Relaxed point defects in MoO3 (P21/c)

Each is one defect in a periodic cell, named by the atoms that it adds and removes. Nearby atoms may have rearranged, and its site needn't be the most stable one. Unless it was free, the lattice is the bulk crystal's, which may come from another functional.

One interstitial Ag atom (AgMo16O48, charge +1), loosely relaxed in r2SCAN:
65
Lattice="7.1919 -7.6202 0.0009 -7.1919 -7.6202 -0.0009 7.0401 0 -7.8251" pbc="T T T"
O 8.544 -11.857 -7.824
O 5.53 -7.674 -7.797
O 12.728 -7.653 -7.821
O 8.486 -7.517 -7.811
O 8.54 -4.23 -7.794
O 3.499 -11.739 -6.185
Mo 5.313 -11.119 -6.173
O 1.907 -9.633 -6.202
O 9.069 -9.606 -6.184
Mo 1.634 -7.918 -6.202
Mo 8.793 -7.853 -6.153
O 3.491 -4.104 -6.169
O 3.448 -7.359 -6.142
O 10.645 -7.373 -6.135
Mo 5.345 -3.54 -6.123
O 5.578 -13.261 -5.966
O 5.574 -5.655 -5.933
O 4.969 -9.461 -5.769
O 4.987 -1.85 -5.784
Mo 5.266 -14.921 -5.566
O 7.097 -11.162 -5.615
O -0.139 -7.928 -5.562
Mo 5.228 -7.32 -5.564
O 1.439 -5.827 -5.55
O 7.109 -3.548 -5.572
Mo 1.757 -11.714 -5.543
O 7.043 -7.92 -5.526
O 8.647 -5.808 -5.524
Mo 1.716 -4.118 -5.538
O 5.023 -11.517 -3.952
O 2.01 -8.026 -3.951
O 2.059 -11.347 -3.896
O 9.209 -8.061 -3.936
O -2.202 -7.275 -3.876
O 4.969 -7.299 -3.868
O 5.008 -3.862 -3.929
O 2.023 -3.756 -3.891
O -0.05 -11.716 -2.253
Mo 5.373 -11.216 -2.304
Mo 1.686 -7.93 -2.276
O 7.155 -7.361 -2.293
O -0.053 -7.343 -2.288
Mo 5.33 -3.535 -2.275
Mo 1.722 -0.368 -2.251
O 5.596 -9.489 -2.223
O -1.598 -9.442 -2.237
O -0.038 -4.136 -2.245
O 2.061 -13.452 -2.136
O 2.081 -5.823 -2.093
O 1.452 -9.6 -1.816
O 1.436 -2.025 -1.819
Mo 1.736 -11.805 -1.701
O 3.551 -11.179 -1.652
O -3.644 -7.919 -1.66
O 3.561 -7.908 -1.655
Mo 5.36 -7.339 -1.665
O -2.094 -5.648 -1.671
O 5.114 -5.629 -1.692
Mo 1.776 -4.163 -1.658
Mo -1.877 -7.371 -1.622
O 3.548 -3.535 -1.643
O -1.484 -11.092 -0.046
Ag 3.608 -9.568 -0.01
O -5.72 -7.562 -0.027
O -1.449 -3.54 -0.009

One interstitial Ag atom (AgMo16O48, charge +3), loosely relaxed in r2SCAN:
65
Lattice="7.1919 -7.6202 0.0009 -7.1919 -7.6202 -0.0009 7.0401 0 -7.8251" pbc="T T T"
O 5.529 -7.532 -7.8
O 8.439 -7.482 -7.795
O 8.587 -4.224 -7.814
O 5.715 -3.63 -7.81
O 10.697 -8.061 -6.373
O 3.441 -3.38 -6.403
O 3.502 -11.186 -6.226
Mo 5.398 -11.107 -6.169
Mo 1.551 -7.913 -6.191
O 3.46 -7.882 -6.168
O 1.399 -9.637 -6.066
O 8.494 -9.541 -6.074
Mo 8.639 -7.805 -6.122
Mo 5.509 -3.586 -6.104
O 5.034 -13.277 -6.026
O 4.931 -5.591 -5.879
O 5.59 -1.884 -5.764
O 5.511 -9.424 -5.749
O 1.987 -5.775 -5.746
Mo 5.199 -14.957 -5.626
O 9.276 -5.843 -5.614
Mo 1.758 -4.064 -5.601
Mo 1.885 -11.721 -5.532
O 7.093 -11.677 -5.54
O -0.127 -7.385 -5.522
Mo 5.082 -7.306 -5.531
O 7.011 -7.3 -5.475
O 7.158 -4.14 -5.53
O 9.233 -7.999 -3.96
O -2.33 -7.355 -3.951
O 2.108 -3.772 -3.951
O 2.127 -11.362 -3.873
O 4.994 -11.434 -3.908
O 2.01 -7.965 -3.915
O 4.989 -3.764 -3.943
O 4.833 -7.392 -3.831
O -0.037 -11.711 -2.301
Mo 5.457 -11.207 -2.279
O -0.077 -7.299 -2.319
O 7.179 -7.324 -2.33
O 0.01 -4.143 -2.304
Mo 5.354 -3.501 -2.284
Mo 1.772 -0.364 -2.267
O -1.584 -9.414 -2.184
Mo 1.657 -7.89 -2.249
O 2.108 -13.391 -2.086
O 5.677 -9.486 -2.15
O 2.163 -5.849 -2.071
O 1.475 -2.028 -1.895
O 1.408 -9.564 -1.83
O 5.114 -5.648 -1.75
Mo 1.727 -11.752 -1.703
Mo 5.442 -7.34 -1.682
O -2.145 -5.597 -1.746
Mo 1.844 -4.173 -1.666
O -3.642 -7.905 -1.643
Mo -1.882 -7.317 -1.63
O 3.586 -3.536 -1.61
O 3.575 -10.98 -1.449
O 3.57 -8.075 -1.433
O 1.46 -11.763 -0.015
O -1.38 -11.128 -0.032
Ag 3.596 -9.528 -0.005
O -5.733 -7.615 -0.033
O 5.789 -7.619 -0.023

One interstitial Ag atom (AgMo16O48, charge +2, atomic moments summing to 0.9 μB), loosely relaxed in r2SCAN:
65
Lattice="7.1919 -7.6202 0.0009 -7.1919 -7.6202 -0.0009 7.0401 0 -7.8251" pbc="T T T"
O 5.554 -11.013 -7.79
O 8.554 -8.008 -7.795
O 12.716 -7.72 -7.778
O 8.53 -3.82 -7.766
O 3.534 -7.392 -6.287
O 3.455 -4.053 -6.257
O 3.487 -11.765 -6.162
Mo 1.807 -7.933 -6.209
O 10.683 -7.311 -6.184
Mo 5.178 -3.484 -6.188
Mo 9.014 -7.886 -6.053
O 5.596 -5.609 -6.053
O 5.637 -13.291 -5.961
Mo 5.159 -11.157 -6.039
O 1.402 -5.811 -5.999
O 2.009 -9.63 -5.854
O 8.542 -5.79 -5.894
O 9.21 -9.567 -5.681
O 4.95 -1.818 -5.724
O 4.932 -9.493 -5.633
O 7.05 -7.92 -5.555
Mo -1.762 -7.344 -5.555
Mo 5.362 -7.261 -5.566
Mo 1.626 -4.14 -5.559
O 7.097 -11.156 -5.539
O -0.071 -7.932 -5.535
Mo 8.759 -4.095 -5.546
O 7.057 -3.518 -5.52
O 2.088 -7.571 -4.018
O 4.983 -3.944 -3.963
O 1.986 -11.705 -3.866
O 5.038 -11.572 -3.92
O 9.221 -7.552 -3.927
O -2.13 -7.279 -3.861
O 5.029 -7.154 -3.89
O 2.001 -4.186 -3.89
Mo 1.774 -7.837 -2.355
Mo 5.337 -11.141 -2.269
O 1.488 -9.558 -2.254
O -1.569 -9.514 -2.289
O 5.615 -9.439 -2.315
Mo 8.915 -7.904 -2.257
O -0.016 -7.315 -2.271
Mo 5.287 -3.599 -2.317
O -0.056 -11.761 -2.196
O 7.162 -7.328 -2.206
O -0.063 -4.125 -2.165
O 1.497 -1.997 -2.227
Mo 1.739 -11.698 -1.701
O 3.551 -11.131 -1.705
O -3.605 -7.918 -1.712
O 3.582 -7.913 -1.72
Mo -1.858 -7.353 -1.703
O 2.031 -5.82 -1.695
O 3.536 -3.53 -1.686
O 2.042 -13.389 -1.64
Mo 5.339 -7.35 -1.599
O -2.102 -5.66 -1.585
O 5.1 -5.631 -1.582
Mo 1.728 -4.107 -1.614
O -5.664 -7.935 -0.054
O 1.425 -11.203 -0.007
Ag 0.012 -9.512 -0.009
O -1.408 -7.84 -0.036
O -1.509 -3.384 -0.04

One interstitial O atom (Mo16O49), relaxed in r2SCAN with the lattice free:
65
Lattice="7.1973 7.6713 0.0281 7.1985 -7.6736 -0.0463 7.0544 -0.0383 -7.9028" pbc="T T T"
O 15.851 -4.154 -7.901
O 19.918 -0.066 -7.903
O 12.715 -0.043 -7.894
O 15.819 3.426 -7.872
Mo 8.857 -0.391 -6.283
Mo 16.067 -0.298 -6.26
O 10.727 -4.212 -6.186
Mo 12.528 -3.558 -6.243
O 9.177 -2.103 -6.247
O 16.369 -2.019 -6.209
O 17.885 0.262 -6.166
Mo 12.521 4.101 -6.188
O 10.658 0.222 -6.144
O 12.834 -5.733 -6.027
O 8.447 1.744 -6.004
O 12.768 1.954 -5.988
O 10.671 3.448 -6.041
O 12.185 -1.888 -5.909
O 12.154 5.765 -5.848
Mo 12.494 -7.403 -5.685
O 14.324 -3.532 -5.741
O 7.079 -0.42 -5.686
O 14.276 -0.332 -5.701
O 15.83 1.785 -5.657
O 14.305 4.08 -5.722
Mo 8.947 -4.174 -5.645
Mo 12.463 0.272 -5.649
Mo 8.945 3.648 -5.465
O 8.451 2.04 -4.606
O 12.314 -3.859 -4.014
O 9.175 -3.839 -3.975
O 9.193 -0.421 -4.009
O 16.386 -0.371 -3.993
O 12.268 0.247 -3.942
O 5.096 0.255 -3.931
O 12.304 3.811 -3.943
O 9.243 4.208 -3.849
Mo 5.387 -3.556 -2.298
Mo 12.583 -3.567 -2.336
Mo 8.965 -0.346 -2.304
O 14.375 0.278 -2.269
O 7.172 -4.125 -2.214
O 12.832 -1.851 -2.235
O 5.653 -1.841 -2.221
O 7.203 0.28 -2.246
O 7.178 3.569 -2.192
Mo 8.96 7.349 -2.241
O 9.27 -5.855 -2.059
O 9.3 1.862 -2.107
O 8.675 -2.004 -1.884
O 10.772 -3.566 -1.79
O 3.601 -0.281 -1.757
O 10.781 -0.282 -1.762
O 5.134 1.989 -1.76
O 8.671 5.698 -1.791
Mo 8.995 -4.17 -1.693
Mo 5.384 0.273 -1.669
Mo 12.576 0.269 -1.673
O 12.318 1.983 -1.749
Mo 9.007 3.519 -1.676
O 10.788 4.124 -1.672
O 5.674 -3.561 -0.048
O 1.547 -0.01 -0.04
O 8.76 0.05 -0.028
O 5.603 4.1 0

One interstitial H atom (HMo16O48, charge +1), loosely relaxed in r2SCAN:
65
Lattice="7.1919 -7.6202 0.0009 -7.1919 -7.6202 -0.0009 7.0401 0 -7.8251" pbc="T T T"
O 8.511 -11.751 -7.764
O 5.524 -7.732 -7.793
O 12.711 -7.676 -7.784
O 8.497 -4.176 -7.776
O 3.438 -11.802 -6.227
Mo 5.138 -11.177 -6.183
O 9.24 -9.598 -6.163
Mo 1.707 -7.923 -6.179
Mo 8.933 -7.884 -6.187
O 3.514 -4.169 -6.169
O 1.943 -9.639 -6.147
O 3.483 -7.343 -6.11
O 10.694 -7.271 -6.119
Mo 5.277 -3.473 -6.137
O 5.695 -13.19 -5.952
O 5.657 -5.68 -5.991
O 4.899 -9.512 -5.75
O 4.952 -1.821 -5.736
Mo 5.34 -14.875 -5.575
O 7.077 -8.105 -5.587
O -0.122 -7.917 -5.572
Mo 5.323 -7.331 -5.592
O 1.381 -5.764 -5.608
O 8.553 -5.832 -5.571
Mo 1.772 -4.084 -5.575
O 7.117 -10.863 -5.546
Mo 8.817 -4.115 -5.536
O 7.075 -3.506 -5.547
H 7.152 -9.864 -5.423
O 2.004 -7.967 -3.958
O 9.204 -7.976 -3.951
O 5.004 -11.529 -3.942
O 2.022 -11.42 -3.902
O 5.077 -7.273 -3.897
O -2.138 -7.216 -3.891
O 5.008 -3.905 -3.939
O 2.032 -3.77 -3.914
Mo 5.348 -11.186 -2.29
O -1.623 -9.457 -2.268
O 5.575 -9.467 -2.26
Mo 1.743 -7.947 -2.259
Mo 5.348 -3.556 -2.287
Mo 1.745 -0.332 -2.252
O -0.054 -11.696 -2.224
O -0.033 -7.36 -2.241
O 7.162 -7.365 -2.239
O -0.054 -4.081 -2.238
O 2.048 -5.8 -2.064
O 2.04 -13.421 -2.033
O 1.471 -9.617 -1.866
O 1.469 -2.004 -1.862
O -3.622 -7.888 -1.705
O 3.569 -7.894 -1.707
O 5.121 -5.643 -1.659
Mo 1.769 -11.752 -1.638
O 3.545 -11.179 -1.637
Mo -1.834 -7.363 -1.616
Mo 5.356 -7.361 -1.624
O -2.056 -5.642 -1.616
Mo 1.768 -4.139 -1.64
O 3.539 -3.553 -1.641
O -1.531 -11.101 -0.025
O -5.658 -7.599 -0.007
O 1.537 -7.568 -0.008
O -1.502 -3.435 -0.001

One interstitial H atom (HMo16O48, charge -1), loosely relaxed in r2SCAN:
65
Lattice="7.1919 -7.6202 0.0009 -7.1919 -7.6202 -0.0009 7.0401 0 -7.8251" pbc="T T T"
O 5.021 -11.087 -7.818
O 5.505 -7.656 -7.784
O 12.695 -7.683 -7.774
O 9.035 -4.133 -7.774
O 4.936 -3.46 -7.797
O 1.96 -9.587 -6.171
Mo 1.71 -7.865 -6.208
Mo 8.91 -7.897 -6.196
Mo 5.218 -11.096 -6.076
O 7.128 -11.141 -6.137
O 9.182 -9.608 -6.135
O 3.475 -7.33 -6.123
O 10.665 -7.321 -6.112
O 7.058 -3.505 -6.054
O 5.591 -13.254 -5.987
O 5.573 -5.633 -5.971
Mo 5.206 -3.461 -6.045
O 5.002 -9.416 -5.66
O 1.361 -5.812 -5.692
O 8.586 -5.797 -5.687
Mo 8.825 -4.085 -5.688
O 3.53 -11.717 -5.64
O -0.12 -7.918 -5.582
O 7.089 -7.898 -5.575
Mo -1.866 -7.294 -5.558
Mo 5.326 -7.298 -5.559
Mo 1.611 -4.091 -5.586
O 3.49 -4.123 -5.625
O 4.965 -1.791 -5.619
O 9.18 -8.019 -3.95
O 1.987 -7.939 -3.968
O 5.582 -11.477 -3.932
O 1.495 -11.368 -3.909
O -2.145 -7.223 -3.861
O 5.051 -7.244 -3.862
O 5.511 -3.854 -3.883
O 1.475 -3.776 -3.882
O 2.061 -13.432 -2.273
Mo 1.712 -7.908 -2.269
Mo 1.71 -0.336 -2.254
Mo -1.789 -11.138 -2.161
O 3.545 -11.091 -2.245
Mo 5.411 -11.142 -2.217
O -0.046 -7.29 -2.235
O 7.16 -7.319 -2.233
O -1.539 -9.414 -2.127
O 5.675 -9.423 -2.131
O 2.077 -5.805 -2.119
O 3.507 -3.483 -2.139
Mo 1.803 -11.754 -2.003
O 1.443 -9.574 -1.895
O 1.441 -1.992 -1.821
O -0.052 -11.706 -1.731
O -3.64 -7.893 -1.698
O 3.566 -7.912 -1.707
O -0.052 -4.101 -1.73
Mo 1.818 -4.136 -1.699
Mo 5.326 -7.359 -1.61
Mo -1.868 -7.336 -1.619
O -2.139 -5.617 -1.65
O 5.071 -5.64 -1.639
O 2.231 -11.673 -0.063
H 3.18 -11.421 -0.015
O 1.537 -7.589 -0.034
O -5.662 -7.545 -0.047

One interstitial H atom (HMo16O48, atomic moments summing to 0.9 μB), loosely relaxed in r2SCAN:
65
Lattice="7.1919 -7.6202 0.0009 -7.1919 -7.6202 -0.0009 7.0401 0 -7.8251" pbc="T T T"
O 5.505 -7.66 -7.793
O 12.694 -7.683 -7.784
O 9.068 -4.151 -7.771
O 4.919 -3.438 -7.809
O 7.114 -11.146 -6.156
O 1.953 -9.597 -6.162
Mo 1.711 -7.874 -6.207
Mo 8.908 -7.9 -6.193
Mo 5.224 -11.088 -6.111
O 9.166 -9.614 -6.132
O 3.474 -7.338 -6.126
O 10.661 -7.332 -6.115
Mo 5.212 -3.462 -6.082
O 7.073 -3.511 -6.095
O 5.57 -13.24 -6.004
O 5.566 -5.62 -5.993
O 5.012 -9.422 -5.666
O 1.379 -5.797 -5.685
O 8.589 -5.784 -5.659
Mo 5.326 -14.902 -5.566
O 3.512 -11.703 -5.618
O -0.119 -7.897 -5.583
O 7.084 -7.887 -5.574
Mo 5.326 -7.285 -5.567
Mo 1.615 -4.08 -5.571
O 3.5 -4.099 -5.608
Mo 8.83 -4.076 -5.634
O 4.987 -1.801 -5.629
O 1.987 -7.949 -3.964
O 5.597 -11.487 -3.943
O 1.458 -11.364 -3.889
O 9.181 -8.021 -3.945
O -2.145 -7.213 -3.872
O 5.05 -7.225 -3.873
O 5.561 -3.869 -3.895
O 1.456 -3.774 -3.88
Mo 5.41 -11.148 -2.25
Mo 1.712 -7.917 -2.267
Mo 1.71 -0.348 -2.25
O 2.039 -13.421 -2.239
Mo -1.8 -11.144 -2.202
O 3.551 -11.12 -2.233
O -1.546 -9.426 -2.16
O 5.666 -9.434 -2.168
O -0.044 -7.304 -2.241
O 7.161 -7.335 -2.237
O 3.52 -3.507 -2.165
O 2.061 -5.801 -2.113
Mo 1.783 -11.752 -1.943
O 1.452 -9.586 -1.887
O 1.456 -2.008 -1.818
O -0.06 -11.708 -1.659
O -3.638 -7.885 -1.704
O 3.568 -7.904 -1.711
O -2.126 -5.613 -1.652
O -0.052 -4.103 -1.693
Mo 1.81 -4.14 -1.671
Mo 5.326 -7.352 -1.617
Mo -1.867 -7.333 -1.625
O 5.078 -5.633 -1.646
O 2.248 -11.673 -0.035
H 3.197 -11.409 0
O -2.056 -11.065 0
O -5.66 -7.558 -0.044
O 1.535 -7.592 -0.03

One interstitial K atom (KMo16O48, charge +1), loosely relaxed in r2SCAN:
65
Lattice="7.1919 -7.6202 0.0009 -7.1919 -7.6202 -0.0009 7.0401 0 -7.8251" pbc="T T T"
O 5.535 -7.712 -7.793
O 8.529 -7.583 -7.768
O 8.526 -4.163 -7.764
O 5.571 -3.445 -7.773
O 3.51 -11.704 -6.201
Mo 5.325 -11.075 -6.182
O 1.902 -9.609 -6.183
Mo 1.58 -7.902 -6.212
O 3.424 -7.336 -6.173
O 3.483 -4.023 -6.151
Mo 8.727 -7.827 -6.07
O 10.645 -7.376 -6.111
Mo 5.375 -3.512 -6.058
O 5.559 -13.239 -6.05
O 8.996 -9.558 -5.972
O 5.55 -5.624 -5.998
O 4.963 -9.434 -5.719
O 5.013 -1.844 -5.655
Mo 5.218 -14.873 -5.572
O 7.089 -11.155 -5.624
O -0.161 -7.902 -5.594
Mo 5.167 -7.272 -5.586
O 1.433 -5.801 -5.614
Mo 1.779 -11.689 -5.549
O 6.997 -7.869 -5.491
O 8.648 -5.78 -5.544
Mo 1.726 -4.091 -5.525
O 7.131 -3.534 -5.531
O 5.072 -11.547 -3.985
O 1.975 -7.962 -3.998
O 2.076 -11.352 -3.895
O 9.222 -7.939 -3.91
O 4.955 -7.183 -3.889
O -2.185 -7.149 -3.877
O 4.995 -3.921 -3.902
O 2.017 -3.799 -3.86
O -0.048 -11.62 -2.267
Mo 5.376 -11.215 -2.335
O -1.645 -9.398 -2.315
Mo 1.725 -7.883 -2.312
O 7.133 -7.375 -2.317
O -0.046 -7.335 -2.265
Mo 5.331 -3.497 -2.273
O 5.51 -9.478 -2.245
O -0.038 -4.081 -2.217
Mo 1.749 -0.335 -2.222
O 1.978 -13.449 -2.068
O 2.029 -5.787 -2.047
O 1.464 -2.009 -1.853
O 3.561 -11.295 -1.757
O 1.544 -9.558 -1.848
O 3.559 -7.737 -1.798
Mo 1.737 -11.771 -1.714
O -3.64 -7.869 -1.659
Mo 5.386 -7.272 -1.688
Mo -1.839 -7.352 -1.612
O -2.031 -5.631 -1.601
O 5.191 -5.561 -1.606
Mo 1.775 -4.121 -1.626
O 3.552 -3.52 -1.619
O -1.482 -10.979 -0.055
O -5.756 -7.575 -0.051
O 1.536 -11.706 -0.003
K 3.615 -9.488 -0.034
O 5.64 -7.7 -0.034
